Relaxed structures: PdGe on GaSb(001)

The contact is strained to fit the semiconductor's face, in one or more orientations, and the learned potential PET-MAD chose the terminations. DFT then relaxed each cell, with the semiconductor's middle held.

A periodic cell with two interfaces (Ga18Ge15Pd19Sb17), relaxed in r2SCAN:
69
Lattice="4.3361 4.3361 0 -4.3361 4.3361 0 2.0933 0.8354 40.4303" pbc="T T T"
Ga 2.168 2.168 0.766
Ga 2.168 6.504 0.766
Sb -2.168 4.336 2.3
Sb 2.168 4.336 2.3
Ga 0 4.336 3.833
Ga 4.336 4.336 3.833
Sb 0 2.168 5.366
Sb 0 6.504 5.366
Ga 2.176 2.164 6.874
Ga 2.162 6.516 6.929
Sb 2.18 4.298 8.417
Sb -2.168 4.377 8.462
Ga 0.026 4.301 9.975
Ga 4.316 4.426 10.004
Sb 0.255 6.499 11.479
Sb -0.305 2.198 11.64
Ga 2.221 2.816 12.442
Pd 2.054 7.124 13.532
Ge 1.177 0.826 13.857
Ga 1.774 4.682 13.894
Pd -0.647 5.469 13.876
Ge -0.514 3.495 15.357
Ge 0.22 7.246 15.437
Pd 1.981 2.695 15.543
Pd 3.653 5.36 15.553
Ge 1.218 0.872 17.235
Ge 1.817 4.536 17.224
Pd -0.62 5.365 17.167
Pd 2.031 7.085 17.259
Ge -0.432 3.567 18.931
Pd 3.674 5.334 18.913
Ge 0.136 7.195 18.926
Pd 1.988 2.677 18.98
Pd 2.043 7.078 20.576
Ge 1.187 0.851 20.663
Ge 1.849 4.562 20.659
Pd -0.617 5.37 20.726
Pd 1.981 2.696 22.368
Ge -0.509 3.477 22.394
Pd 3.657 5.323 22.369
Ge 0.22 7.232 22.382
Pd -0.608 5.385 24.034
Ge 1.2 0.84 24.083
Ge 1.835 4.542 24.127
Pd 2.032 7.065 24.163
Pd 1.991 2.637 25.793
Pd 3.713 5.375 25.807
Ge 0.121 7.188 25.824
Ge -0.454 3.559 25.879
Pd 1.941 7.091 27.427
Ga 1.278 0.859 27.592
Pd -0.55 5.365 27.619
Sb 2.204 4.399 27.815
Pd 0.168 2.85 28.712
Ga 0.072 7.365 29.118
Sb -0.174 4.953 30.414
Sb 4.349 5.301 30.519
Ga 2.053 5.177 31.917
Ga -2.228 5.151 32.094
Sb 2.114 3.036 33.528
Sb 2.082 7.298 33.546
Ga -0.075 3.003 35.065
Ga -0.075 7.339 35.065
Sb -0.075 5.171 36.598
Sb 4.261 5.171 36.598
Ga -2.243 5.171 38.131
Ga 2.093 5.171 38.131
Sb 2.093 3.003 39.664
Sb 2.093 7.339 39.664

A periodic cell with two interfaces (Ga50Ge50Pd61Sb54), relaxed in r2SCAN:
215
Lattice="4.3361 8.6722 0 -8.6722 8.6722 0 0.6517 0.6196 42.7139" pbc="T T T"
Ga -2.168 6.504 0.766
Ga 2.168 6.504 0.766
Ga -6.504 10.84 0.766
Ga -2.168 10.84 0.766
Ga 2.168 10.84 0.766
Ga -2.168 15.176 0.766
Sb -2.168 4.336 2.3
Sb 2.168 4.336 2.3
Sb -6.504 8.672 2.3
Sb -2.168 8.672 2.3
Sb 2.168 8.672 2.3
Sb -2.168 13.008 2.3
Ga 0 4.336 3.833
Ga -4.336 8.672 3.833
Ga 0 8.672 3.833
Ga 4.336 8.672 3.833
Ga -4.336 13.008 3.833
Ga 0 13.008 3.833
Sb 0 2.168 5.366
Sb -4.336 6.504 5.366
Sb 0 6.504 5.366
Sb -4.336 10.84 5.366
Sb 0 10.84 5.366
Sb -4.336 15.176 5.366
Ga -2.155 6.488 6.934
Ga 2.167 6.554 6.897
Ga -6.529 10.784 6.89
Ga -2.156 10.842 6.886
Ga 2.169 10.829 6.933
Ga -2.17 15.15 6.897
Sb 1.979 4.335 8.315
Sb -2.061 8.711 8.439
Sb -2.199 4.31 8.493
Sb -6.553 8.618 8.456
Sb 2.218 8.677 8.533
Sb -2.227 12.984 8.461
Ga -4.3 8.738 9.817
Ga -4.549 12.935 9.783
Ga -0.032 4.412 10.092
Ga 0.061 8.67 10.136
Ga -0.072 12.968 10.065
Ga 4.369 8.721 10.186
Sb -4.013 6.613 11.371
Sb -4.418 10.838 11.419
Sb -4.767 14.99 11.478
Sb 0.654 10.879 11.647
Sb 0.456 2.27 11.669
Sb -0.13 6.519 11.763
Pd -1.939 11.766 11.955
Ga -2.102 14.292 12.218
Pd -1.565 2.671 13.401
Pd 1.861 5.69 13.393
Pd -2.318 6.331 13.406
Pd -6.122 10.687 13.45
Pd -4.057 13.189 13.495
Pd 3.729 8.004 13.575
Pd 0.893 8.997 13.613
Pd -3.285 9.742 13.591
Pd -5.122 7.296 13.657
Pd 0.082 12.607 13.67
Ge -0.509 4.82 14.309
Ge -1.412 8.41 14.445
Ge 0.292 1.399 14.492
Ge -2.198 11.817 14.471
Ge -3.091 15.334 14.547
Ge -5.829 12.676 15.087
Ge 2.014 7.45 15.237
Ge 1.145 10.944 15.244
Ge -3.955 5.787 15.281
Ge -4.964 9.24 15.263
Pd -1.664 6.436 16.233
Pd -0.853 2.961 16.252
Pd 1.043 5.332 16.258
Pd -2.567 9.907 16.336
Pd -6.766 10.638 16.307
Pd -3.43 13.384 16.289
Pd -5.838 7.094 16.427
Pd 0.171 8.831 16.367
Pd -0.657 12.308 16.407
Pd -4.295 16.806 16.362
Ge -2.639 4.334 17.401
Ge -3.503 7.798 17.391
Ge 2.532 9.51 17.388
Ge -4.419 11.285 17.357
Ge -5.292 14.693 17.355
Ge 0.78 3.464 18.103
Ge -0.066 6.9 18.1
Ge -6.986 8.683 18.141
Ge -0.924 10.399 18.147
Ge -1.811 13.866 18.142
Pd -1.537 2.739 19.159
Pd 1.769 5.563 19.195
Pd -2.397 6.241 19.169
Pd -5.143 7.316 19.23
Pd 3.659 7.96 19.187
Pd 0.907 9.014 19.212
Pd -3.273 9.724 19.18
Pd -6.022 10.801 19.192
Pd 0.055 12.518 19.221
Pd -4.151 13.176 19.179
Ge 0.315 1.4 20.249
Ge -0.569 4.873 20.251
Ge -1.433 8.352 20.255
Ge -2.299 11.82 20.261
Ge -3.16 15.286 20.256
Ge -4.033 5.743 21.011
Ge 2.038 7.478 21.011
Ge -4.899 9.227 20.994
Ge 1.177 10.937 21
Ge -5.772 12.693 21.006
Pd -0.819 2.959 22.021
Pd -4.287 16.849 22.047
Pd 1.056 5.381 22.09
Pd -1.695 6.459 22.055
Pd -5.873 7.108 22.087
Pd 0.182 8.84 22.096
Pd -2.549 9.903 22.061
Pd -6.727 10.572 22.07
Pd -0.678 12.274 22.09
Pd -3.425 13.379 22.069
Ge -2.682 4.358 23.104
Ge -3.546 7.79 23.148
Ge 2.52 9.508 23.122
Ge -4.37 11.262 23.148
Ge -5.287 14.713 23.154
Ge 0.838 3.487 23.845
Ge -0.076 6.917 23.889
Ge -6.982 8.66 23.861
Ge -0.941 10.375 23.912
Ge -1.795 13.869 23.876
Pd -1.502 2.824 24.784
Pd 3.655 7.927 24.864
Pd -6.022 10.793 24.925
Pd 0.031 12.503 24.926
Pd 1.763 5.569 25.025
Pd -2.446 6.273 24.955
Pd -5.178 7.312 25.003
Pd 0.907 8.97 24.996
Pd -3.29 9.662 24.956
Pd -4.141 13.168 24.961
Ge 0.307 1.407 25.866
Ge -0.59 4.95 26.008
Ge -1.394 8.365 26.087
Ge -2.353 11.752 26.067
Ge -3.162 15.304 26.062
Ge 1.278 10.944 26.629
Ge -4.115 5.748 26.806
Ge -4.925 9.269 26.829
Ge 2.122 7.457 26.903
Ge -5.665 12.7 26.884
Pd -0.803 2.933 27.53
Pd -4.276 16.964 27.574
Pd -6.783 10.613 27.676
Pd -0.584 12.162 27.704
Pd 1.073 5.272 27.812
Pd -1.721 6.492 27.797
Pd -2.647 9.784 27.831
Pd -3.394 13.408 27.795
Pd -5.864 7.173 27.866
Pd 0.323 9.029 27.854
Ga -2.62 4.329 28.619
Sb -3.495 7.713 29.43
Sb -3.571 11.512 29.622
Sb -3.74 15.385 29.586
Sb 0.721 3.3 29.685
Sb 0.54 7.072 29.689
Sb 0.419 10.872 29.859
Ga -5.845 7.151 30.969
Ga -1.523 2.782 31.103
Ga -5.765 11.422 31.121
Ga 2.777 7.081 31.171
Ga -1.586 7.153 31.298
Ga -1.637 11.451 31.403
Sb -1.583 4.925 32.73
Sb -5.853 9.256 32.653
Sb 2.867 9.279 32.688
Sb -5.838 13.592 32.722
Sb -1.443 13.722 32.7
Sb -1.552 9.282 32.884
Ga 0.643 4.935 34.237
Ga -7.995 9.282 34.248
Ga -3.651 13.663 34.236
Ga -3.694 4.95 34.317
Ga -3.752 9.276 34.315
Ga 0.699 9.284 34.278
Sb 0.652 2.778 35.797
Sb -3.695 7.116 35.84
Sb 0.66 7.103 35.799
Sb 0.656 11.446 35.823
Sb -3.687 11.484 35.796
Sb -3.68 15.802 35.808
Ga -1.516 2.788 37.348
Ga -5.852 7.124 37.348
Ga -1.516 7.124 37.348
Ga 2.82 7.124 37.348
Ga -5.852 11.46 37.348
Ga -1.516 11.46 37.348
Sb -1.516 4.956 38.881
Sb -5.852 9.292 38.881
Sb -1.516 9.292 38.881
Sb 2.82 9.292 38.881
Sb -5.852 13.628 38.881
Sb -1.516 13.628 38.881
Ga -3.684 4.956 40.414
Ga 0.652 4.956 40.414
Ga -8.02 9.292 40.414
Ga -3.684 9.292 40.414
Ga 0.652 9.292 40.414
Ga -3.684 13.628 40.414
Sb 0.652 2.788 41.947
Sb -3.684 7.124 41.947
Sb 0.652 7.124 41.947
Sb -3.684 11.46 41.947
Sb 0.652 11.46 41.947
Sb -3.684 15.796 41.947

A periodic cell with two interfaces (Ga54Ge40Pd52Sb48), relaxed in r2SCAN:
194
Lattice="4.3361 4.3361 0 -13.0083 13.0083 0 4.0477 -3.8182 38.9006" pbc="T T T"
Ga 2.168 2.168 0.766
Ga -2.168 6.504 0.766
Ga 2.168 6.504 0.766
Ga -6.504 10.84 0.766
Ga -2.168 10.84 0.766
Ga -6.504 15.176 0.766
Sb -2.168 4.336 2.3
Sb 2.168 4.336 2.3
Sb -6.504 8.672 2.3
Sb -2.168 8.672 2.3
Sb -10.84 13.008 2.3
Sb -6.504 13.008 2.3
Ga 0 4.336 3.833
Ga 4.336 4.336 3.833
Ga -4.336 8.672 3.833
Ga 0 8.672 3.833
Ga -8.672 13.008 3.833
Ga -4.336 13.008 3.833
Sb 0 2.168 5.366
Sb -4.336 6.504 5.366
Sb 0 6.504 5.366
Sb -8.672 10.84 5.366
Sb -4.336 10.84 5.366
Sb -8.672 15.176 5.366
Ga 2.164 2.22 6.883
Ga -2.171 6.487 6.893
Ga 2.165 6.54 6.918
Ga -6.504 10.822 6.912
Ga -2.166 10.871 6.908
Ga -6.496 15.133 6.895
Sb -10.834 13.018 8.329
Sb 2.142 4.372 8.447
Sb -2.173 8.671 8.384
Sb -2.198 4.367 8.486
Sb -6.449 8.678 8.498
Sb -6.497 12.972 8.468
Ga 0.049 0.025 9.873
Ga -8.735 13.008 9.924
Ga -0.02 4.409 10.027
Ga -4.233 8.674 10.024
Ga -0.087 8.655 9.987
Ga -4.305 12.927 10.007
Sb 4.378 2.204 11.414
Sb -8.834 10.835 11.443
Sb 0.061 2.152 11.456
Sb -4.405 6.498 11.556
Sb 0.027 6.583 11.627
Sb -4.144 10.786 11.645
Ga -6.539 10.795 12.734
Ga 2.255 2.945 12.799
Ga -2.22 5.628 12.825
Pd -6.603 14.916 12.967
Ga -2.032 2.207 13.065
Ga -6.338 7.269 13.383
Ga 2.485 -0.14 13.646
Pd -8.69 11.346 14.319
Pd -3.992 6.785 14.42
Pd -3.702 9.901 14.399
Pd 4.139 1.731 14.494
Pd -1.039 7.101 14.525
Pd 1.153 1.628 14.639
Pd -1.486 4.164 14.627
Pd 1.642 4.547 14.55
Pd -6.573 9.369 14.715
Pd -6.114 12.329 14.656
Ge -1.391 9.438 15.322
Ge 3.892 4.175 15.42
Ge 1.228 6.823 15.531
Ge -6.482 14.61 15.471
Ge -3.897 12.081 15.604
Ge -2.318 5.96 16.245
Ge -4.748 8.507 16.181
Ge 0.298 3.378 16.278
Ge 2.918 0.815 16.396
Ge -7.359 11.134 16.426
Pd 4.699 2.47 17.289
Pd -4.579 6.269 17.325
Pd -0.566 7.686 17.319
Pd -3.079 10.196 17.297
Pd -9.716 11.523 17.324
Pd 0.625 1.091 17.408
Pd -1.954 3.688 17.414
Pd 2.053 5.027 17.351
Pd -5.678 12.888 17.425
Pd -6.98 8.814 17.479
Ge 2.416 2.774 18.409
Ge -0.212 5.387 18.377
Ge -2.803 7.947 18.419
Ge -5.329 10.599 18.446
Ge -7.959 13.216 18.457
Ge 1.537 -0.691 19.143
Ge -3.679 4.515 19.138
Ge -1.068 1.917 19.16
Ge -6.243 7.062 19.19
Ge -8.805 9.776 19.167
Pd 4.164 1.971 20.21
Pd -1.382 4.181 20.234
Pd 1.583 4.527 20.193
Pd -1.001 7.101 20.189
Pd -3.619 9.743 20.234
Pd -6.204 12.361 20.226
Pd 1.226 1.58 20.262
Pd -3.961 6.752 20.252
Pd -6.558 9.393 20.273
Pd -9.209 12.032 20.25
Ge 3.837 4.257 21.327
Ge 1.317 6.789 21.281
Ge -1.379 9.354 21.298
Ge -3.931 12.039 21.319
Ge -6.568 14.65 21.308
Ge 0.414 3.364 22.041
Ge -2.217 5.877 22.031
Ge -4.831 8.533 22.04
Ge -7.425 11.168 22.029
Ge 2.959 0.797 22.077
Pd 4.67 2.529 23.037
Pd -4.518 6.25 23.034
Pd -0.445 7.53 22.972
Pd -3.166 10.3 23.147
Pd -9.671 11.524 23.104
Pd -5.711 12.953 23.071
Pd 0.664 1.14 23.166
Pd -1.831 3.628 23.172
Pd 2.102 5.121 23.16
Pd -7.101 8.886 23.178
Ge -2.767 7.934 24.035
Ge 4.994 0.251 24.142
Ge -5.466 10.672 24.082
Ge 2.42 2.868 24.244
Ge -0.146 5.304 24.276
Ge -3.715 4.452 24.843
Ge 1.537 -0.663 24.925
Ge -6.237 7.05 24.99
Ge -8.796 9.694 25.051
Ge -1.06 1.944 25.165
Pd -1.014 7.138 25.735
Pd 4.246 1.995 25.832
Pd -3.953 6.665 25.796
Pd 3.811 -1.054 25.906
Pd -6.294 12.483 25.867
Pd 1.276 1.596 25.959
Pd -6.346 9.441 25.981
Pd -1.536 4.268 26.056
Pd 1.567 4.565 26.052
Pd -3.05 9.26 26.13
Ga -4.498 11.157 26.802
Ga 1.089 6.907 27.064
Ga 6.164 2.609 27.399
Pd -6.533 7.148 27.481
Ga 2.792 2.8 27.605
Ga -7.614 11.281 27.642
Ga -2.435 7.07 27.717
Sb 1.799 0.548 28.812
Sb -2.417 4.677 28.808
Sb 1.886 4.958 28.888
Sb 6.24 0.487 28.958
Sb -6.816 9.181 29.024
Sb -2.445 9.369 28.986
Ga 3.982 0.553 30.406
Ga -4.559 4.82 30.448
Ga -0.29 4.77 30.415
Ga -0.268 0.597 30.458
Ga -8.981 9.167 30.545
Ga -4.607 9.239 30.506
Sb 4.034 -1.613 31.989
Sb -0.285 2.697 32.037
Sb 4.034 2.717 31.969
Sb -4.607 7.016 31.981
Sb -0.293 6.97 31.964
Sb -4.627 11.361 32.065
Ga 1.88 -1.65 33.535
Ga -2.456 2.686 33.535
Ga 1.88 2.686 33.535
Ga -6.792 7.022 33.535
Ga -2.456 7.022 33.535
Ga -6.793 11.358 33.535
Sb 1.88 0.518 35.068
Sb 6.216 0.518 35.068
Sb -2.456 4.854 35.068
Sb 1.88 4.854 35.068
Sb -6.792 9.19 35.068
Sb -2.456 9.19 35.068
Ga -0.288 0.518 36.601
Ga 4.048 0.518 36.601
Ga -4.625 4.854 36.601
Ga -0.288 4.854 36.601
Ga -8.961 9.19 36.601
Ga -4.625 9.19 36.601
Sb 4.048 -1.65 38.134
Sb -0.288 2.686 38.134
Sb 4.048 2.686 38.134
Sb -4.625 7.022 38.134
Sb -0.288 7.022 38.134
Sb -4.625 11.358 38.134
